Relaxed structures from a DFT study of N2 on Se's site in free-standing monolayer 2H-WSe2

They can include metastable forms and reference structures, such as a clean host or a free molecule. Learned potentials proposed many of the starting structures, and made any amorphous part.

A slab (N2Se71W36, charge -2), relaxed in HSE06:
109
Lattice="19.7233 0 0 -9.8616 17.0809 0 0 0 19" pbc="T T F"
Se -0.02 1.886 7.058
Se 16.425 1.917 7.141
Se -1.664 4.804 7.127
Se -8.18 16.086 7.13
Se 8.228 16.113 7.142
Se 6.552 1.897 7.236
Se 9.85 1.9 7.237
Se 13.14 1.901 7.206
Se 11.491 4.744 7.232
Se 14.776 4.754 7.2
Se -3.294 7.607 7.212
Se 0.012 7.584 7.216
Se 3.275 7.576 7.235
Se 9.849 7.587 7.243
Se 13.139 7.595 7.225
Se -4.932 10.44 7.223
Se -1.64 10.443 7.22
Se 1.646 10.437 7.235
Se 4.926 10.431 7.239
Se 8.209 10.43 7.234
Se 11.502 10.432 7.227
Se -6.567 13.275 7.214
Se -3.284 13.289 7.221
Se 0.002 13.288 7.226
Se 3.287 13.285 7.223
Se 6.572 13.278 7.209
Se 9.86 13.269 7.204
Se -4.934 16.148 7.218
Se -1.647 16.137 7.235
Se 1.641 16.134 7.222
Se 4.935 16.135 7.194
Se 3.184 1.959 7.335
Se 1.643 4.623 7.338
Se 4.924 4.742 7.258
Se 8.203 4.739 7.255
Se 6.562 7.585 7.256
W 0.08 0.012 8.72
W -1.595 2.914 8.718
W 16.471 0.021 8.81
W 14.802 2.849 8.842
W 16.435 5.691 8.85
W 8.223 14.244 8.846
W 6.566 0.002 8.895
W 9.866 0 8.891
W 13.161 0.005 8.867
W 8.206 2.831 8.907
W 11.511 2.842 8.887
W 4.958 2.865 8.919
W -0.063 5.686 8.863
W 3.316 5.711 8.918
W 6.563 5.688 8.918
W 9.858 5.69 8.903
W 13.145 5.694 8.879
W -4.934 8.543 8.881
W -1.64 8.542 8.874
W 1.64 8.535 8.894
W 4.91 8.541 8.907
W 8.212 8.542 8.904
W 11.501 8.54 8.893
W -6.576 11.387 8.883
W -3.287 11.389 8.882
W -0.002 11.392 8.886
W 3.288 11.395 8.892
W 6.572 11.397 8.889
W 9.859 11.387 8.882
W -4.93 14.239 8.876
W -1.643 14.233 8.887
W 1.648 14.238 8.884
W 4.94 14.245 8.868
W 11.501 14.238 8.854
W -6.614 17.035 8.864
W 1.279 2.63 9.065
Se 16.554 1.932 10.441
Se 8.304 16.22 10.444
Se 3.241 1.878 10.541
Se 13.186 1.899 10.528
Se -1.648 4.69 10.512
Se 1.602 4.713 10.537
Se 11.514 4.738 10.549
Se 14.804 4.732 10.516
Se -3.282 7.577 10.527
Se -0.016 7.569 10.536
Se 13.153 7.588 10.545
Se -4.931 10.44 10.542
Se -1.646 10.433 10.54
Se 1.639 10.442 10.549
Se 11.503 10.445 10.547
Se -6.586 13.299 10.53
Se -3.294 13.288 10.541
Se 0.004 13.289 10.546
Se 3.302 13.303 10.541
Se 6.591 13.32 10.531
Se 9.855 13.305 10.52
Se -4.96 16.133 10.538
Se -1.644 16.129 10.549
Se 1.665 16.139 10.541
Se -8.269 16.16 10.514
Se 4.983 16.165 10.502
Se 6.569 1.881 10.58
Se 9.871 1.894 10.554
Se 4.92 4.741 10.586
Se 8.218 4.736 10.566
Se 3.268 7.597 10.58
Se 6.565 7.598 10.567
Se 9.86 7.592 10.559
Se 4.929 10.451 10.555
Se 8.215 10.451 10.552
N 0.385 2.123 10.892
N 0.065 1.942 11.942

A slab (N2Se71W36, charge +2), relaxed in rev-vdW-DF2:
109
Lattice="19.8263 0 0 -9.9132 17.1701 0 0 0 19" pbc="T T F"
Se 0.032 1.89 7.782
Se 6.613 1.907 7.823
Se 9.905 1.905 7.81
Se 13.192 1.901 7.805
Se 16.479 1.884 7.782
Se -1.653 4.818 7.783
Se 4.946 4.774 7.843
Se 8.249 4.776 7.821
Se 11.546 4.777 7.802
Se 14.85 4.781 7.791
Se 0.012 7.643 7.834
Se 6.601 7.634 7.839
Se 9.898 7.64 7.818
Se 13.202 7.645 7.802
Se -3.311 7.656 7.805
Se -4.959 10.501 7.81
Se -1.642 10.494 7.825
Se 1.666 10.485 7.845
Se 4.962 10.49 7.85
Se 8.254 10.498 7.839
Se 11.553 10.5 7.821
Se 0.013 13.347 7.829
Se 3.318 13.347 7.844
Se -6.606 13.351 7.823
Se -3.296 13.351 7.821
Se 9.904 13.361 7.842
Se -4.941 16.208 7.819
Se -1.645 16.211 7.821
Se 1.656 16.207 7.825
Se 4.953 16.2 7.833
Se 3.315 1.905 7.85
Se 1.647 4.734 7.877
Se 3.305 7.613 7.857
Se 6.625 13.363 7.856
Se -8.253 16.208 7.85
Se 8.289 16.238 7.876
W 9.918 0.002 9.501
W 13.217 0.004 9.505
W 16.513 0.006 9.511
W 4.98 2.866 9.523
W 8.265 2.865 9.501
W 11.553 2.869 9.488
W 14.845 2.871 9.478
W 18.082 2.915 9.458
W -0.01 5.728 9.511
W 3.297 5.7 9.546
W 6.606 5.723 9.519
W 9.906 5.73 9.497
W 13.204 5.731 9.479
W 16.501 5.741 9.478
W -1.656 8.583 9.505
W 1.655 8.577 9.531
W 4.957 8.579 9.533
W 8.259 8.586 9.517
W 11.556 8.588 9.497
W 14.857 8.592 9.488
W -3.304 11.442 9.501
W 0.006 11.442 9.516
W 3.312 11.442 9.531
W 6.614 11.449 9.532
W 9.912 11.449 9.519
W 13.217 11.441 9.501
W -4.949 14.304 9.505
W -1.644 14.304 9.506
W 1.659 14.306 9.516
W 4.965 14.31 9.531
W 8.277 14.327 9.546
W 11.574 14.286 9.522
W -6.58 17.153 9.519
W -3.296 17.166 9.506
W 0.073 0.022 9.559
W 1.67 2.787 9.559
N -0.398 2.137 10.563
N 0.564 1.582 11.064
Se 3.383 1.886 11.212
Se 6.637 1.901 11.193
Se 9.917 1.912 11.182
Se 13.2 1.922 11.174
Se 16.468 1.924 11.172
Se 1.624 4.721 11.218
Se -1.693 4.808 11.172
Se 4.971 4.765 11.217
Se 8.269 4.769 11.19
Se 11.561 4.776 11.172
Se 14.848 4.782 11.162
Se -3.325 7.64 11.174
Se -0.011 7.632 11.202
Se 3.303 7.62 11.218
Se 6.615 7.628 11.207
Se 9.916 7.63 11.189
Se 13.21 7.631 11.172
Se -4.958 10.488 11.182
Se -1.656 10.49 11.19
Se 1.652 10.491 11.209
Se 4.962 10.49 11.216
Se 8.267 10.489 11.207
Se 11.57 10.486 11.189
Se -6.589 13.334 11.193
Se -3.296 13.346 11.186
Se 9.924 13.345 11.216
Se 0.003 13.353 11.196
Se 3.306 13.356 11.209
Se 6.618 13.361 11.218
Se -8.203 16.159 11.212
Se -4.929 16.2 11.2
Se -1.641 16.213 11.187
Se 1.653 16.221 11.19
Se 4.951 16.225 11.202
Se 8.288 16.264 11.218

A slab (N2Se71W36, charge +1, net moment 1 μB), relaxed in rev-vdW-DF2:
109
Lattice="19.8263 0 0 -9.9132 17.1701 0 0 0 19" pbc="T T F"
Se -0.003 1.909 7.573
Se 3.319 1.914 7.661
Se 6.614 1.912 7.706
Se 9.914 1.91 7.721
Se 13.215 1.906 7.725
Se 16.538 1.921 7.747
Se -1.655 4.749 7.747
Se 1.654 4.777 7.683
Se 4.959 4.775 7.71
Se 8.263 4.773 7.721
Se 11.567 4.772 7.727
Se 14.873 4.768 7.726
Se -3.304 7.634 7.724
Se 0.003 7.636 7.714
Se 3.309 7.628 7.721
Se 6.611 7.632 7.724
Se 9.913 7.631 7.726
Se 13.216 7.628 7.727
Se -4.958 10.49 7.721
Se -1.65 10.492 7.721
Se 1.658 10.492 7.721
Se 4.961 10.49 7.725
Se 8.261 10.49 7.724
Se 11.564 10.489 7.721
Se -6.61 13.348 7.706
Se 9.91 13.349 7.71
Se -3.302 13.351 7.713
Se 0.004 13.352 7.718
Se 3.308 13.351 7.721
Se 6.614 13.353 7.721
Se -8.259 16.2 7.662
Se -4.948 16.211 7.692
Se -1.647 16.216 7.713
Se 1.654 16.215 7.721
Se 4.954 16.211 7.714
Se 8.256 16.211 7.684
W 0.013 0.036 9.312
W 3.292 0.007 9.349
W 1.628 2.833 9.311
W 6.604 0.002 9.385
W 9.912 0.001 9.4
W -1.569 2.814 9.419
W 4.947 2.861 9.379
W 8.257 2.863 9.399
W 11.564 2.863 9.407
W 14.864 2.862 9.408
W -3.307 5.729 9.408
W 0.013 5.718 9.391
W 3.294 5.705 9.392
W 6.606 5.722 9.401
W 9.913 5.724 9.408
W 13.222 5.721 9.411
W -4.958 8.585 9.406
W -1.647 8.583 9.403
W 1.656 8.58 9.4
W 4.958 8.58 9.406
W 8.262 8.585 9.408
W 11.565 8.585 9.408
W -6.612 11.45 9.399
W -3.305 11.447 9.4
W 0.003 11.445 9.401
W 3.309 11.444 9.405
W 6.614 11.448 9.406
W 9.914 11.449 9.401
W -8.265 14.317 9.379
W -4.961 14.312 9.385
W -1.653 14.309 9.396
W 1.655 14.307 9.402
W 4.963 14.308 9.401
W 8.272 14.326 9.393
W 3.309 17.167 9.403
W 6.62 17.161 9.391
N 0.101 1.85 10.439
Se 3.257 1.905 11.033
Se -8.282 16.259 11.033
Se 6.592 1.906 11.07
Se 9.906 1.907 11.084
Se 13.211 1.9 11.088
Se 16.514 1.884 11.064
Se 1.634 4.705 11.056
Se -1.635 4.788 11.064
Se 4.948 4.757 11.074
Se 8.256 4.766 11.085
Se 11.564 4.769 11.09
Se 14.875 4.766 11.098
Se -3.301 7.641 11.088
Se 0.009 7.625 11.081
Se 3.301 7.612 11.08
Se 6.608 7.626 11.088
Se 9.913 7.631 11.091
Se 13.217 7.632 11.09
Se -4.959 10.499 11.084
Se -1.651 10.495 11.083
Se 1.655 10.489 11.084
Se 4.96 10.491 11.087
Se 8.265 10.496 11.088
Se 11.566 10.499 11.086
Se -6.615 13.37 11.07
Se -3.311 13.362 11.074
Se -0.002 13.355 11.081
Se 3.309 13.354 11.084
Se 6.624 13.367 11.081
Se 9.92 13.368 11.074
Se -4.979 16.229 11.053
Se -1.662 16.219 11.075
Se 1.651 16.214 11.083
Se 4.967 16.212 11.082
Se 8.308 16.264 11.056
N -0.558 2.23 11.427

A slab (N2Se71W36, net moment 2 μB), relaxed in rev-vdW-DF2:
109
Lattice="19.8263 0 0 -9.9132 17.1701 0 0 0 19" pbc="T T F"
Se 0 1.907 7.408
Se 3.309 1.913 7.523
Se 16.518 1.913 7.523
Se -1.659 4.771 7.522
Se 1.659 4.771 7.523
Se -8.263 16.21 7.524
Se 8.263 16.209 7.523
Se 6.609 1.91 7.568
Se 9.913 1.91 7.579
Se 13.218 1.91 7.568
Se 4.959 4.771 7.563
Se 8.262 4.77 7.58
Se 11.564 4.77 7.579
Se 14.868 4.77 7.562
Se -3.307 7.63 7.567
Se 0 7.635 7.554
Se 3.307 7.63 7.567
Se 6.61 7.631 7.58
Se 9.913 7.631 7.584
Se 13.216 7.632 7.579
Se -4.958 10.492 7.579
Se -1.653 10.494 7.573
Se 1.654 10.493 7.573
Se 4.959 10.492 7.579
Se 8.262 10.492 7.58
Se 11.565 10.492 7.58
Se -6.611 13.354 7.569
Se -3.305 13.353 7.574
Se 0 13.355 7.575
Se 3.305 13.353 7.573
Se 6.611 13.353 7.568
Se 9.914 13.352 7.563
Se -4.953 16.214 7.555
Se -1.651 16.217 7.574
Se 1.651 16.217 7.573
Se 4.953 16.214 7.555
W 3.287 0.01 9.212
W 6.601 0.002 9.247
W 13.226 0.002 9.246
W 16.54 0.011 9.211
W 0 0.061 9.16
W -1.598 2.831 9.159
W 1.599 2.831 9.159
W 4.937 2.859 9.236
W 14.889 2.859 9.235
W -3.293 5.708 9.234
W 0 5.703 9.211
W 3.292 5.708 9.235
W -1.65 8.577 9.245
W 1.651 8.577 9.246
W -8.268 14.327 9.236
W -4.962 14.314 9.247
W 4.963 14.314 9.246
W 8.269 14.327 9.236
W 9.913 0.001 9.256
W 8.256 2.861 9.258
W 11.571 2.861 9.257
W 6.604 5.72 9.256
W 9.913 5.722 9.263
W 13.223 5.721 9.256
W -4.953 8.58 9.257
W 4.953 8.58 9.257
W 8.26 8.586 9.263
W 11.566 8.586 9.263
W -3.305 11.446 9.256
W 0 11.444 9.254
W 3.306 11.446 9.256
W -6.611 11.452 9.258
W 6.611 11.452 9.258
W 9.913 11.453 9.257
W -1.654 14.309 9.255
W 1.655 14.309 9.255
N 0 1.908 10.338
Se 3.234 1.913 10.888
Se 6.585 1.909 10.928
Se 9.914 1.908 10.937
Se 13.242 1.909 10.927
Se 16.593 1.913 10.887
Se -1.621 4.707 10.888
Se 1.621 4.707 10.887
Se 4.937 4.758 10.925
Se 8.255 4.767 10.94
Se 11.572 4.767 10.94
Se 14.889 4.758 10.924
Se -3.293 7.61 10.926
Se 0 7.599 10.913
Se 3.293 7.61 10.927
Se 6.603 7.627 10.94
Se 9.913 7.631 10.945
Se 13.223 7.627 10.94
Se -4.956 10.492 10.937
Se -1.651 10.483 10.932
Se 1.652 10.483 10.932
Se 4.957 10.493 10.937
Se 8.262 10.5 10.941
Se 11.565 10.5 10.941
Se -6.621 13.375 10.928
Se -3.312 13.36 10.933
Se 0 13.354 10.935
Se 3.312 13.36 10.933
Se 6.621 13.375 10.927
Se 9.913 13.377 10.926
Se -4.984 16.232 10.915
Se -1.66 16.22 10.933
Se 1.661 16.22 10.933
Se 4.984 16.232 10.914
Se -8.3 16.276 10.888
Se 8.3 16.275 10.888
N 0 1.909 11.592

A slab (N2Se71W36, charge -1, net moment 1 μB), relaxed in r2SCAN+rVV10:
109
Lattice="19.7951 0 0 -9.8975 17.143 0 0 0 19" pbc="T T F"
Se 0 1.905 7.115
Se 3.317 1.915 7.162
Se 6.606 1.908 7.239
Se 1.649 4.791 7.192
Se 4.955 4.767 7.236
Se 3.299 7.626 7.247
Se -6.598 13.326 7.239
Se 6.593 13.33 7.247
Se 9.896 13.326 7.236
Se -8.248 16.17 7.162
Se -4.943 16.187 7.221
Se 8.223 16.177 7.192
Se 9.907 1.907 7.266
Se 13.218 1.908 7.275
Se 8.255 4.762 7.26
Se 11.554 4.76 7.281
Se 14.846 4.762 7.283
Se -3.291 7.6 7.275
Se -0.011 7.606 7.258
Se 6.6 7.621 7.258
Se 9.902 7.617 7.269
Se 13.202 7.614 7.281
Se -4.946 10.467 7.266
Se -1.65 10.468 7.267
Se 1.647 10.474 7.258
Se 4.948 10.477 7.257
Se 8.247 10.474 7.258
Se 11.551 10.471 7.26
Se -3.295 13.328 7.251
Se 0.002 13.332 7.258
Se 3.3 13.337 7.258
Se -1.642 16.19 7.251
Se 1.657 16.195 7.267
Se 4.955 16.207 7.257
Se 16.577 1.958 7.352
Se -1.655 4.665 7.352
W -0.004 0.031 8.768
W 3.272 0.016 8.842
W 1.621 2.845 8.767
W 6.591 0.002 8.899
W 9.895 0 8.925
W 13.207 0.001 8.934
W 11.553 2.849 8.94
W 4.931 2.852 8.883
W 8.242 2.854 8.92
W 0.024 5.701 8.914
W 3.295 5.705 8.892
W 6.595 5.711 8.915
W 9.895 5.714 8.934
W 13.201 5.712 8.95
W -4.939 8.571 8.94
W -1.645 8.562 8.934
W 1.646 8.565 8.917
W 4.946 8.57 8.92
W 8.247 8.572 8.926
W 11.547 8.574 8.934
W -6.599 11.436 8.92
W -3.3 11.431 8.925
W 0.001 11.429 8.924
W 3.3 11.429 8.921
W 6.599 11.432 8.92
W 9.899 11.433 8.915
W -8.252 14.304 8.883
W -4.955 14.291 8.899
W -1.651 14.287 8.917
W 1.65 14.285 8.924
W 4.953 14.293 8.917
W 8.254 14.294 8.892
W 6.622 17.129 8.914
W 14.827 2.885 8.96
W 16.462 5.717 8.961
W -1.396 2.711 9.069
Se 3.198 1.908 10.505
Se 1.645 4.682 10.535
Se -4.991 16.215 10.538
Se 8.315 16.235 10.535
Se -8.301 16.277 10.505
Se 6.564 1.902 10.566
Se 9.886 1.901 10.592
Se 13.195 1.894 10.615
Se 16.508 1.894 10.599
Se 4.933 4.745 10.56
Se -1.634 4.757 10.599
Se 8.235 4.756 10.588
Se 11.539 4.758 10.604
Se 14.839 4.766 10.634
Se -3.291 7.627 10.615
Se 0.012 7.598 10.588
Se 3.293 7.598 10.575
Se 6.592 7.614 10.584
Se 9.893 7.622 10.596
Se 13.196 7.628 10.604
Se -4.951 10.488 10.592
Se -1.647 10.478 10.59
Se 1.651 10.47 10.584
Se 4.95 10.476 10.584
Se 8.25 10.485 10.584
Se 11.546 10.49 10.588
Se -3.311 13.347 10.577
Se -0.003 13.336 10.586
Se 3.306 13.335 10.584
Se 6.614 13.349 10.575
Se -6.613 13.364 10.566
Se 9.904 13.356 10.56
Se -1.667 16.195 10.577
Se 1.649 16.188 10.59
Se 4.973 16.191 10.587
N -0.439 2.159 10.837
N -0.095 1.959 11.885

A slab (N2Se71W36, charge -1, net moment 1 μB), relaxed in rev-vdW-DF2:
109
Lattice="19.8263 0 0 -9.9132 17.1701 0 0 0 19" pbc="T T F"
Se 0 1.913 7.382
Se 3.3 1.917 7.504
Se 6.608 1.906 7.543
Se 13.218 1.906 7.543
Se 16.526 1.918 7.504
Se -1.657 4.78 7.487
Se 1.656 4.78 7.488
Se 4.95 4.767 7.546
Se 14.876 4.767 7.546
Se -3.304 7.632 7.546
Se 0 7.638 7.535
Se 3.304 7.632 7.546
Se -6.608 13.353 7.541
Se 6.607 13.353 7.541
Se 9.913 13.351 7.533
Se -8.257 16.201 7.477
Se -4.956 16.219 7.535
Se 4.956 16.219 7.535
Se 8.257 16.201 7.477
Se 9.913 1.908 7.561
Se 8.259 4.768 7.56
Se 11.566 4.768 7.56
Se 6.607 7.63 7.559
Se 9.913 7.63 7.563
Se 13.219 7.63 7.559
Se -4.957 10.492 7.559
Se -1.653 10.496 7.553
Se 1.653 10.496 7.553
Se 4.957 10.492 7.56
Se 8.26 10.49 7.556
Se 11.566 10.49 7.556
Se -3.304 13.355 7.552
Se 0 13.356 7.557
Se 3.303 13.355 7.552
Se -1.65 16.217 7.554
Se 1.65 16.217 7.554
W 0.001 0.044 9.098
W -1.575 2.86 9.137
W 1.574 2.859 9.138
W 3.269 0.004 9.181
W 6.604 0.004 9.225
W 13.223 0.003 9.225
W 16.557 0.004 9.181
W 4.939 2.849 9.21
W 14.887 2.85 9.21
W 8.251 2.857 9.237
W 11.575 2.857 9.237
W -3.278 5.712 9.213
W 0 5.7 9.186
W 3.278 5.712 9.213
W 6.601 5.72 9.234
W 9.913 5.72 9.241
W 13.225 5.72 9.234
W -4.95 8.579 9.236
W -1.652 8.581 9.225
W 1.652 8.581 9.225
W 4.95 8.579 9.236
W 8.259 8.585 9.24
W 11.567 8.585 9.24
W -3.304 11.449 9.236
W 0 11.447 9.235
W 3.304 11.449 9.236
W -6.612 11.455 9.233
W 6.612 11.455 9.233
W 9.913 11.451 9.229
W -8.267 14.329 9.203
W -4.963 14.314 9.223
W -1.655 14.311 9.236
W 1.655 14.311 9.236
W 4.963 14.314 9.223
W 8.267 14.329 9.203
W 0 17.168 9.237
N 0 1.918 10.391
Se 3.217 1.918 10.854
Se 6.582 1.906 10.909
Se 9.913 1.908 10.915
Se 13.244 1.906 10.909
Se 16.609 1.919 10.853
Se -1.612 4.71 10.878
Se 1.611 4.71 10.878
Se 4.928 4.752 10.895
Se 8.252 4.765 10.917
Se 11.574 4.765 10.917
Se 14.897 4.752 10.895
Se -3.29 7.611 10.908
Se 0 7.597 10.889
Se 3.29 7.611 10.908
Se 6.601 7.626 10.917
Se 9.913 7.631 10.92
Se 13.225 7.626 10.917
Se -4.958 10.494 10.913
Se -1.652 10.486 10.913
Se 1.651 10.486 10.913
Se 4.958 10.495 10.913
Se 8.262 10.501 10.915
Se 11.564 10.501 10.915
Se -6.626 13.38 10.902
Se -3.315 13.363 10.912
Se 0 13.356 10.915
Se 3.315 13.363 10.912
Se 6.625 13.381 10.902
Se 9.913 13.381 10.892
Se -4.996 16.236 10.885
Se -1.662 16.22 10.915
Se 1.662 16.22 10.915
Se 4.996 16.237 10.885
Se -8.32 16.282 10.856
Se 8.321 16.282 10.856
N 0.001 1.947 11.618

A slab (N2Se71W36, charge -2), relaxed in rev-vdW-DF2:
109
Lattice="19.8263 0 0 -9.9132 17.1701 0 0 0 19" pbc="T T F"
Se 0.023 1.895 7.058
Se 3.316 1.926 7.148
Se 1.667 4.82 7.139
Se -8.27 16.197 7.148
Se 8.225 16.178 7.139
Se 6.616 1.909 7.216
Se 9.923 1.909 7.249
Se 13.236 1.903 7.24
Se 4.968 4.776 7.212
Se 8.272 4.767 7.243
Se -3.291 7.618 7.239
Se -0.015 7.619 7.227
Se 3.307 7.643 7.222
Se 6.615 7.633 7.236
Se -4.953 10.484 7.248
Se -1.655 10.49 7.244
Se 1.647 10.493 7.231
Se 4.956 10.494 7.234
Se 8.263 10.487 7.236
Se 11.573 10.485 7.243
Se -6.606 13.347 7.216
Se 6.6 13.346 7.222
Se 9.914 13.342 7.212
Se -3.304 13.353 7.232
Se -0.002 13.356 7.236
Se 3.301 13.359 7.231
Se -4.96 16.219 7.204
Se -1.651 16.217 7.232
Se 1.653 16.22 7.244
Se 4.96 16.236 7.227
Se 16.615 1.969 7.337
Se -1.658 4.659 7.336
Se 11.58 4.763 7.265
Se 14.879 4.764 7.268
Se 9.924 7.625 7.252
Se 13.23 7.622 7.264
W 19.755 0.016 8.749
W 1.603 2.915 8.749
W 3.267 0.022 8.837
W 6.597 0.004 8.897
W 13.222 0.002 8.924
W 11.579 2.843 8.936
W 4.944 2.859 8.874
W 8.253 2.855 8.917
W 14.837 2.871 8.945
W 0.054 5.708 8.894
W 3.298 5.717 8.882
W 6.609 5.722 8.91
W 9.915 5.718 8.933
W 13.23 5.716 8.947
W 16.498 5.748 8.945
W -4.934 8.583 8.936
W -1.652 8.58 8.923
W 1.646 8.582 8.905
W 4.956 8.584 8.912
W 8.263 8.584 8.922
W 11.571 8.586 8.932
W 0 11.449 8.916
W 3.302 11.448 8.912
W 6.609 11.448 8.912
W 9.914 11.448 8.91
W -6.607 11.457 8.917
W -3.305 11.454 8.921
W -8.265 14.321 8.874
W -4.966 14.317 8.896
W -1.657 14.311 8.913
W 1.65 14.307 8.916
W 4.956 14.316 8.905
W 8.264 14.317 8.882
W 6.649 17.131 8.894
W -0.006 17.167 8.921
W -1.282 2.648 9.087
Se 3.184 1.937 10.495
Se -5.011 16.248 10.55
Se -8.346 16.306 10.495
Se 6.57 1.906 10.58
Se 9.903 1.902 10.602
Se 13.22 1.888 10.632
Se 16.57 1.896 10.584
Se -1.618 4.734 10.583
Se 1.65 4.707 10.56
Se 4.94 4.754 10.566
Se 8.25 4.762 10.599
Se 11.566 4.76 10.615
Se 14.884 4.761 10.631
Se -3.286 7.639 10.632
Se 0.011 7.604 10.586
Se 3.296 7.613 10.578
Se 6.603 7.626 10.594
Se 9.913 7.631 10.607
Se 13.226 7.636 10.615
Se -4.957 10.504 10.602
Se -1.649 10.496 10.599
Se 1.652 10.485 10.59
Se 4.955 10.494 10.591
Se 8.262 10.501 10.594
Se 11.567 10.506 10.599
Se -6.626 13.389 10.579
Se -3.319 13.371 10.591
Se -0.005 13.357 10.595
Se 3.311 13.358 10.59
Se 6.62 13.371 10.578
Se 9.918 13.377 10.566
Se -1.674 16.221 10.591
Se 1.651 16.212 10.599
Se 4.986 16.22 10.586
Se 8.315 16.25 10.56
N -0.369 2.122 10.87
N -0.047 1.936 11.942
